Relaxed point defects in BN (F-43m)

Each is one defect in a periodic cell, named by the atoms that it adds and removes. Nearby atoms may have rearranged, and its site needn't be the most stable one. Unless it was free, the lattice is the bulk crystal's, which may come from another functional.

One interstitial N atom (B64N65, charge +2, atomic moments summing to 0.8 μB), loosely relaxed in r2SCAN:
129
Lattice="-7.2195 0 7.2195 0 7.2195 7.2195 -7.2195 7.2195 0" pbc="T T T"
B -0.019 0.019 0.018
B -3.592 3.593 0.018
B -5.416 5.414 0.676
B -0.011 1.804 1.794
B -1.807 3.6 1.794
B -5.402 3.554 1.895
B -7.276 5.428 1.895
B -3.553 5.404 1.895
B -5.426 7.278 1.894
N -2.709 2.706 2.696
N -4.5 4.501 2.746
N -6.33 6.331 2.746
N -8.124 8.121 2.695
B -1.804 1.807 3.596
B -7.226 3.605 3.626
B -3.595 3.597 3.63
B -5.415 5.416 3.647
B -7.233 7.235 3.63
B -3.604 7.226 3.626
N -4.507 2.699 4.511
N -6.321 4.509 4.516
N -2.698 4.509 4.512
N -8.131 6.323 4.511
N -4.509 6.322 4.516
N -9.924 8.126 4.494
N -6.32 8.132 4.512
N -8.122 9.927 4.495
B -7.212 1.81 5.401
B -3.599 1.805 5.403
B -9.02 3.618 5.402
B -5.411 3.608 5.414
B -1.804 3.601 5.403
B -7.223 5.42 5.414
B -3.606 5.413 5.415
B -9.025 7.231 5.403
B -5.417 7.224 5.416
B -7.23 9.026 5.403
N -6.316 2.701 6.307
N -8.129 4.514 6.306
N -4.509 4.511 6.307
N -9.95 6.31 6.301
N -6.319 6.321 6.307
N -2.699 6.319 6.307
N -11.74 8.101 6.3
N -8.127 8.127 6.307
N -4.511 8.131 6.307
N -9.922 9.923 6.307
N -6.307 9.95 6.3
N -8.099 11.742 6.3
B -9.023 1.808 7.215
B -5.413 1.802 7.204
B -7.219 3.612 7.206
B -3.607 3.609 7.205
B -9.028 5.418 7.203
B -5.415 5.415 7.205
B -1.802 5.414 7.203
B -10.824 7.226 7.215
B -7.222 7.223 7.205
B -3.611 7.219 7.207
B -9.023 9.027 7.211
B -5.417 9.028 7.203
B -7.223 10.826 7.214
N -8.124 2.707 8.103
N -9.947 4.525 8.112
N -6.319 4.511 8.103
N -8.132 6.319 8.101
N -4.511 6.319 8.103
N -13.526 8.102 8.112
N -9.93 8.12 8.11
N -6.32 8.134 8.102
N -2.704 8.127 8.1
N -11.73 9.918 8.101
N -8.117 9.933 8.111
N -4.523 9.948 8.111
N -9.915 11.73 8.101
N -8.102 13.526 8.111
N -11.682 6.367 8.298
N -6.369 11.682 8.302
B -5.415 3.606 8.995
B -7.224 5.416 8.995
B -3.602 5.417 8.993
B -9.021 7.22 9.014
B -5.413 7.228 8.993
B -1.806 7.23 9.012
B -10.831 9.029 9.014
B -7.221 9.021 9.016
B -3.601 9.024 9.012
B -9.029 10.829 9.016
N -8.131 4.509 9.893
N -9.905 6.319 9.947
N -6.318 6.322 9.891
N -11.731 8.144 9.948
N -8.125 8.123 9.908
N -4.508 8.132 9.897
N -13.541 9.918 9.893
N -9.927 9.925 9.908
N -6.318 9.907 9.946
N -11.728 11.732 9.89
N -8.143 11.732 9.947
N -9.917 13.542 9.897
B -7.238 3.593 10.775
B -9.024 5.406 10.815
B -5.414 5.416 10.762
B -7.221 7.222 10.789
B -3.59 7.239 10.778
B -12.644 9.026 10.815
B -9.023 9.026 10.817
B -5.407 9.026 10.816
B -10.828 10.828 10.788
B -9.024 12.643 10.816
N -8.135 6.316 11.688
N -9.92 8.128 11.728
N -6.316 8.136 11.689
N -11.733 9.914 11.689
N -8.127 9.923 11.731
N -13.557 11.713 11.653
N -9.914 11.733 11.689
N -11.712 13.558 11.654
B -7.283 5.377 12.506
B -5.375 7.285 12.507
B -12.673 10.767 12.506
B -10.765 12.675 12.506
B -9.029 7.213 12.619
B -10.836 9.02 12.619
N -11.726 11.73 13.299
N -13.539 13.542 13.299
N -8.108 8.108 13.517
N -9.943 9.942 13.518
N -12.638 12.63 13.773

One interstitial B atom (B65N64, charge +3), loosely relaxed in r2SCAN:
129
Lattice="-7.2195 0 7.2195 0 7.2195 7.2195 -7.2195 7.2195 0" pbc="T T T"
B -1.805 1.806 0.014
B -0.055 0.056 0.055
B -3.555 3.556 0.056
B -5.415 5.416 0.151
B -1.806 0.011 1.807
B -3.6 1.805 1.808
B -0.011 1.806 1.808
B -5.409 3.604 1.827
B -1.805 3.6 1.808
B -7.226 5.421 1.827
B -3.602 5.41 1.826
B -5.42 7.228 1.826
N -2.707 2.707 2.707
N -4.511 4.513 2.709
N -6.318 6.32 2.708
N -8.123 8.123 2.707
B -3.561 0.05 3.562
B -5.409 1.828 3.603
B -1.805 1.806 3.602
B -7.216 3.615 3.614
B -3.612 3.613 3.613
B -0.052 3.56 3.559
B -9.004 5.421 3.603
B -5.415 5.416 3.618
B -1.826 5.411 3.603
B -7.217 7.218 3.613
B -3.612 7.217 3.614
B -5.419 9.005 3.603
N -4.511 2.711 4.51
N -6.317 4.513 4.512
N -2.71 4.512 4.51
N -8.12 6.319 4.51
N -4.513 6.319 4.511
N -9.929 8.121 4.51
N -6.318 8.121 4.509
N -8.119 9.93 4.51
B -5.418 0.155 5.417
B -7.227 1.827 5.421
B -3.602 1.827 5.411
B -9.003 3.603 5.421
B -5.414 3.618 5.416
B -1.825 3.604 5.41
B -10.677 5.411 5.417
B -7.212 5.416 5.416
B -3.617 5.416 5.415
B -0.152 5.42 5.417
B -9.004 7.227 5.411
B -5.415 7.214 5.416
B -1.826 7.227 5.422
B -7.226 9.005 5.41
B -3.602 9.004 5.421
B -5.411 10.678 5.416
N -6.319 2.711 6.318
N -8.119 4.511 6.318
N -4.512 4.514 6.315
N -9.912 6.321 6.32
N -6.316 6.318 6.316
N -2.71 6.32 6.318
N -11.728 8.138 6.32
N -8.122 8.123 6.313
N -4.51 8.121 6.318
N -9.926 9.928 6.313
N -6.32 9.914 6.319
N -8.136 11.729 6.319
B -5.421 1.827 7.228
B -7.217 3.613 7.219
B -3.613 3.614 7.216
B -9.003 5.41 7.227
B -5.415 5.415 7.213
B -1.825 5.422 7.227
B -10.821 7.228 7.229
B -7.216 7.217 7.216
B -3.612 7.219 7.219
B -9.024 9.025 7.219
B -5.409 9.005 7.227
B -7.227 10.823 7.229
N -8.122 2.708 8.122
N -9.928 4.51 8.119
N -6.318 4.512 8.119
N -11.728 6.321 8.135
N -8.122 6.315 8.121
N -4.51 6.319 8.119
N -13.54 8.121 8.119
N -9.929 8.121 8.119
N -6.314 8.123 8.12
N -2.707 8.124 8.123
N -11.734 9.927 8.12
N -8.12 9.929 8.119
N -4.51 9.93 8.119
N -9.926 11.736 8.12
N -6.32 11.729 8.135
N -8.12 13.54 8.12
B -5.419 3.603 9.004
B -7.227 5.411 9.005
B -3.602 5.42 9.004
B -9.024 7.22 9.025
B -5.409 7.229 9.003
B -10.831 9.025 9.025
B -7.218 9.025 9.024
B -9.024 10.832 9.024
N -8.12 4.512 9.928
N -9.927 6.315 9.925
N -6.32 6.322 9.91
N -11.734 8.122 9.926
N -8.12 8.121 9.927
N -4.511 8.12 9.929
N -13.539 9.931 9.929
N -9.928 9.93 9.927
N -6.315 9.928 9.925
N -11.728 11.729 9.91
N -8.122 11.735 9.925
N -9.93 13.539 9.928
B -5.415 5.415 10.676
B -7.228 7.229 10.821
B -9.024 9.025 10.83
B -10.821 10.822 10.821
N -8.137 6.323 11.726
N -9.926 8.123 11.734
N -6.321 8.138 11.726
N -11.727 9.913 11.727
N -8.122 9.927 11.734
N -9.912 11.728 11.727
N -13.51 11.76 11.757
N -11.757 13.513 11.756
B -12.634 12.636 12.629
N -8.121 8.122 13.538
N -9.928 9.929 13.538
N -11.757 11.759 13.51
N -13.511 13.512 13.51

B in place of one N atom (B65N63, charge -1, atomic moments summing to 0.8 μB), loosely relaxed in r2SCAN:
128
Lattice="-7.2195 0 7.2195 0 7.2195 7.2195 -7.2195 7.2195 0" pbc="T T T"
B -3.604 1.804 1.804
B -0.01 1.846 1.845
B -5.413 3.61 1.805
B -7.211 5.423 1.808
B -9.008 7.226 1.808
B -5.402 7.176 1.845
N -2.712 2.707 2.71
N -4.51 4.505 2.708
N -6.313 6.279 2.744
N -8.145 8.125 2.736
B -7.222 3.612 3.61
B -3.611 3.607 3.609
B -9.021 5.414 3.609
B -5.419 5.405 3.619
B -10.823 7.216 3.609
B -7.218 7.219 3.606
B -3.606 7.222 3.616
B -9.026 9.019 3.615
N -4.512 2.703 4.506
N -6.316 4.508 4.513
N -2.707 4.51 4.513
N -8.123 6.315 4.516
N -4.509 6.313 4.519
N -9.928 8.122 4.512
N -6.316 8.121 4.516
N -8.124 9.928 4.519
B -9.023 3.61 5.413
B -5.419 3.615 5.405
B -7.223 5.411 5.415
B -3.609 5.413 5.416
B -9.028 7.216 5.415
B -5.413 7.218 5.414
B -10.825 9.017 5.409
B -7.219 9.024 5.415
B -9.023 10.828 5.417
N -6.321 2.731 6.281
N -8.123 4.512 6.315
N -4.511 4.511 6.317
N -9.928 6.313 6.313
N -6.318 6.315 6.316
N -2.707 6.315 6.317
N -11.718 8.119 6.288
N -8.123 8.119 6.317
N -4.51 8.122 6.317
N -9.926 9.925 6.317
N -6.313 9.927 6.316
N -8.121 11.729 6.318
B -5.425 1.82 7.139
B -9.01 1.809 7.225
B -10.823 3.611 7.219
B -7.225 3.601 7.224
B -12.627 5.421 7.224
B -9.028 5.411 7.218
B -5.415 5.411 7.221
B -10.841 7.212 7.224
B -7.221 7.216 7.22
B -3.603 7.22 7.222
B -9.029 9.02 7.222
B -5.411 9.025 7.219
B -10.834 10.823 7.221
B -7.217 10.83 7.221
B -9.018 12.638 7.221
N -8.147 2.737 8.128
N -9.925 4.511 8.124
N -6.317 4.511 8.12
N -11.704 6.285 8.128
N -8.124 6.314 8.119
N -4.509 6.315 8.121
N -9.933 8.119 8.12
N -6.316 8.12 8.119
N -2.701 8.122 8.12
N -11.738 9.922 8.118
N -8.123 9.925 8.121
N -4.509 9.926 8.119
N -9.926 11.73 8.118
N -6.314 11.73 8.12
N -8.114 13.538 8.118
B -13.536 8.12 8.185
B -9.028 3.612 9.02
B -10.824 5.409 9.02
B -7.22 5.411 9.024
B -9.029 7.218 9.024
B -5.412 7.218 9.023
B -10.844 9.014 9.028
B -7.22 9.023 9.023
B -12.641 10.818 9.028
B -9.027 10.829 9.026
B -10.824 12.631 9.025
N -8.123 4.517 9.928
N -9.921 6.314 9.929
N -6.312 6.314 9.924
N -8.124 8.122 9.923
N -4.509 8.119 9.923
N -9.928 9.927 9.925
N -6.32 9.926 9.923
N -11.73 11.732 9.922
N -8.122 11.729 9.922
N -9.924 13.533 9.924
N -11.706 8.115 9.956
N -13.538 9.962 9.963
B -9.022 5.414 10.829
B -7.218 7.218 10.825
B -12.633 9.022 10.825
B -9.028 9.025 10.828
B -5.414 9.022 10.825
B -14.434 10.835 10.838
B -10.832 10.827 10.829
B -12.629 12.629 10.83
N -8.12 6.318 11.725
N -9.923 8.119 11.732
N -6.316 8.12 11.722
N -11.729 9.925 11.735
N -8.124 9.926 11.723
N -13.537 11.732 11.732
N -9.926 11.73 11.727
N -11.728 13.534 11.723
B -9.027 7.223 12.629
B -10.824 9.025 12.635
B -7.222 9.025 12.629
B -12.628 10.831 12.633
B -14.433 12.625 12.625
B -10.829 12.631 12.632
B -12.629 14.435 12.629
N -8.134 8.122 13.507
N -9.924 9.928 13.532
N -11.729 11.728 13.535
N -13.531 13.51 13.5
B -7.207 7.202 14.358

One B vacancy (B139N140, charge -3), relaxed in r2SCAN:
279
Lattice="0 -10.8292 -7.2195 10.8292 7.2195 0 7.2195 0 10.8292" pbc="T T T"
N 2.734 -8.098 -6.309
N 0.982 -9.847 -6.237
N 9.848 -4.591 -6.237
B 9.063 -3.644 -5.452
B 10.865 -1.841 -5.453
B 3.604 -9.021 -5.408
B 1.812 -7.226 -5.411
B 5.417 -7.221 -5.408
B 7.228 -5.42 -5.409
N 2.731 -9.919 -4.486
N 0.91 -8.095 -4.489
N 4.519 -8.119 -4.503
N 2.716 -6.31 -4.51
N 6.314 -6.323 -4.503
N 4.52 -4.513 -4.514
N 8.1 -4.521 -4.487
N 6.324 -2.71 -4.517
N 9.932 -2.712 -4.514
B 1.808 -9.017 -3.616
B 3.612 -7.217 -3.607
B 7.218 -7.223 -3.602
B 1.812 -5.412 -3.612
B 5.419 -5.417 -3.608
B 9.019 -5.422 -3.612
B 3.618 -3.611 -3.614
B 7.224 -3.621 -3.613
B 10.828 -3.609 -3.63
B 5.424 -1.811 -3.619
B 9.039 -1.817 -3.629
B 10.84 0.003 -3.613
N 2.71 -8.113 -2.7
N 6.316 -8.124 -2.699
N 4.514 -6.315 -2.705
N 8.117 -6.325 -2.695
N 2.716 -4.515 -2.713
N 6.315 -4.513 -2.701
N 9.924 -4.516 -2.703
N 4.525 -2.712 -2.715
N 8.125 -2.709 -2.708
N 11.73 -2.703 -2.707
N 6.323 -0.905 -2.712
N 9.929 -0.9 -2.708
N 8.125 0.902 -2.71
N 11.734 0.913 -2.702
B 3.608 -9.018 -1.803
B 5.413 -7.217 -1.801
B 3.612 -5.411 -1.807
B 7.217 -5.418 -1.804
B 10.825 -5.416 -1.806
B 1.811 -3.601 -1.81
B 5.416 -3.613 -1.808
B 9.026 -3.614 -1.811
B 12.629 -3.604 -1.811
B 3.607 -1.81 -1.812
B 7.224 -1.809 -1.811
B 10.83 -1.804 -1.813
B 5.413 -0.004 -1.806
B 9.029 -0.001 -1.81
B 12.635 0.008 -1.806
B 7.224 1.806 -1.803
B 10.834 1.816 -1.804
N 0.982 -0.982 -0.982
N 4.506 -8.113 -0.905
N 8.12 -8.127 -0.896
N 2.705 -6.309 -0.903
N 6.316 -6.311 -0.904
N 9.924 -6.322 -0.896
N 4.518 -4.514 -0.904
N 8.122 -4.514 -0.9
N 11.729 -4.512 -0.9
N 2.733 -2.729 -0.911
N 6.32 -2.708 -0.904
N 9.927 -2.707 -0.902
N 13.526 -2.703 -0.909
N 4.517 -0.905 -0.906
N 8.123 -0.903 -0.903
N 11.728 -0.897 -0.904
N 6.319 0.9 -0.902
N 9.926 0.905 -0.903
N 8.122 2.705 -0.901
N 11.732 2.711 -0.904
N 9.932 4.513 -0.898
B 5.409 -9.018 0.009
B 3.606 -7.212 -0.002
B 7.209 -7.223 0.004
B 5.412 -5.413 -0.003
B 9.021 -5.421 0.005
B 12.635 -5.413 0.004
B 3.606 -3.605 -0.011
B 7.218 -3.612 -0.002
B 10.829 -3.611 -0.001
B 14.438 -3.598 0.001
B 1.767 -1.767 -0.035
B 5.409 -1.804 -0.004
B 9.025 -1.806 -0.003
B 12.632 -1.799 -0.004
B 3.589 -0.002 0.001
B 7.218 0 -0.001
B 10.828 0.006 -0.003
B 5.408 1.8 0.005
B 9.025 1.812 0.002
B 12.63 1.818 -0.003
B 7.22 3.609 0.012
B 10.828 3.634 0.001
B 9.063 5.452 0.035
N 6.308 -8.097 0.881
N 4.504 -6.305 0.898
N 8.12 -6.318 0.905
N 11.731 -6.32 0.905
N 2.703 -4.505 0.9
N 6.316 -4.51 0.902
N 9.927 -4.513 0.904
N 13.535 -4.511 0.902
N 4.512 -2.705 0.9
N 8.122 -2.707 0.902
N 11.729 -2.705 0.901
N 15.315 -2.699 0.878
N 2.706 -0.897 0.898
N 6.317 -0.903 0.903
N 9.925 -0.901 0.901
N 13.526 -0.893 0.896
N 4.513 0.901 0.906
N 8.12 0.9 0.904
N 11.726 0.908 0.9
N 6.311 2.697 0.907
N 9.922 2.706 0.906
N 8.098 4.486 0.911
N 11.724 4.515 0.898
B 7.185 -9.062 1.843
B 5.408 -7.222 1.8
B 9.012 -7.239 1.819
B 3.601 -5.406 1.799
B 7.215 -5.42 1.806
B 10.829 -5.42 1.809
B 5.408 -3.605 1.801
B 9.024 -3.613 1.805
B 12.641 -3.608 1.805
B 16.281 -3.575 1.843
B 3.591 -1.79 1.793
B 7.216 -1.805 1.804
B 10.83 -1.804 1.803
B 14.444 -1.798 1.799
B 1.767 0.035 1.769
B 5.406 0.001 1.806
B 9.023 0.001 1.806
B 12.631 0.008 1.8
B 7.216 1.803 1.811
B 10.824 1.814 1.804
B 9.018 3.615 1.812
B 12.617 3.63 1.792
B 10.793 5.452 1.769
N 6.238 -9.847 2.629
N 8.117 -8.124 2.713
N 6.313 -6.312 2.705
N 9.929 -6.318 2.709
N 4.508 -4.506 2.705
N 8.122 -4.512 2.707
N 11.734 -4.513 2.706
N 15.343 -4.507 2.712
N 6.316 -2.706 2.707
N 9.928 -2.708 2.705
N 13.535 -2.704 2.703
N 4.511 -0.901 2.709
N 8.121 -0.904 2.708
N 11.73 -0.9 2.704
N 15.316 -0.875 2.698
N 6.315 0.899 2.713
N 9.924 0.901 2.71
N 13.526 0.915 2.704
N 8.116 2.697 2.717
N 11.725 2.711 2.709
N 9.917 4.487 2.735
N 13.53 4.518 2.705
N 11.725 6.323 2.708
B 8.988 -9.063 3.645
B 7.22 -7.24 3.608
B 10.832 -7.222 3.621
B 5.413 -5.416 3.605
B 9.026 -5.423 3.611
B 12.645 -5.414 3.614
B 7.219 -3.611 3.609
B 10.835 -3.613 3.608
B 14.463 -3.609 3.609
B 5.409 -1.801 3.609
B 9.026 -1.807 3.611
B 12.644 -1.806 3.604
B 16.282 -1.841 3.574
B 3.607 0.011 3.613
B 7.216 -0.001 3.616
B 10.83 0 3.61
B 14.44 0.003 3.596
B 5.413 1.806 3.618
B 9.02 1.801 3.618
B 12.627 1.812 3.604
B 10.815 3.61 3.613
B 14.431 3.618 3.604
B 12.619 5.429 3.596
N 8.126 -6.316 4.511
N 11.743 -6.312 4.514
N 6.317 -4.51 4.51
N 9.932 -4.514 4.509
N 13.541 -4.514 4.513
N 4.509 -2.705 4.511
N 8.124 -2.709 4.51
N 11.737 -2.709 4.506
N 15.345 -2.711 4.505
N 6.316 -0.904 4.514
N 9.929 -0.905 4.511
N 13.54 -0.901 4.505
N 17.152 -0.901 4.505
N 4.517 0.905 4.523
N 8.12 0.897 4.518
N 11.731 0.902 4.512
N 15.34 0.906 4.509
N 9.924 2.697 4.524
N 13.533 2.711 4.511
N 11.728 4.511 4.516
N 13.534 6.32 4.515
B 7.225 -5.421 5.41
B 10.838 -5.416 5.415
B 5.416 -3.606 5.415
B 9.031 -3.614 5.412
B 12.647 -3.613 5.411
B 7.222 -1.804 5.422
B 10.837 -1.81 5.411
B 14.459 -1.817 5.397
B 5.416 0.004 5.426
B 9.024 -0.005 5.424
B 12.641 -0.005 5.408
B 16.258 -0.014 5.399
B 7.216 1.801 5.427
B 10.824 1.798 5.422
B 14.442 1.806 5.411
B 9.018 3.601 5.424
B 12.63 3.613 5.415
B 14.437 5.421 5.416
N 8.126 -4.518 6.307
N 6.318 -2.708 6.315
N 9.937 -2.714 6.306
N 8.125 -0.907 6.315
N 11.744 -0.906 6.306
N 15.347 -0.905 6.311
N 6.316 0.903 6.321
N 9.929 0.895 6.321
N 13.54 0.902 6.314
N 17.149 0.905 6.315
N 11.731 2.704 6.321
N 15.342 2.71 6.317
N 13.536 4.513 6.32
N 15.34 6.319 6.318
B 7.232 -3.609 7.219
B 9.032 -1.811 7.225
B 7.22 -0.001 7.244
B 10.832 -0.014 7.22
B 14.447 -0.005 7.212
B 9.012 1.788 7.24
B 12.635 1.801 7.223
B 16.251 1.806 7.218
B 10.824 3.602 7.228
B 14.444 3.615 7.225
B 16.256 5.428 7.236
N 8.131 -2.731 8.096
N 6.322 -0.898 8.123
N 9.955 -0.912 8.097
N 8.118 0.895 8.125
N 11.736 0.899 8.121
N 9.924 2.701 8.128
N 13.539 2.707 8.123
N 17.148 2.709 8.12
N 15.345 4.516 8.125
B 10.815 1.789 9.039
B 12.636 3.608 9.031
B 16.257 3.627 9.037
B 14.456 5.427 9.038
B 7.255 -1.767 9.062
B 8.988 -0.036 9.062
N 9.928 0.895 9.933
N 11.734 2.705 9.929
N 13.538 4.51 9.929
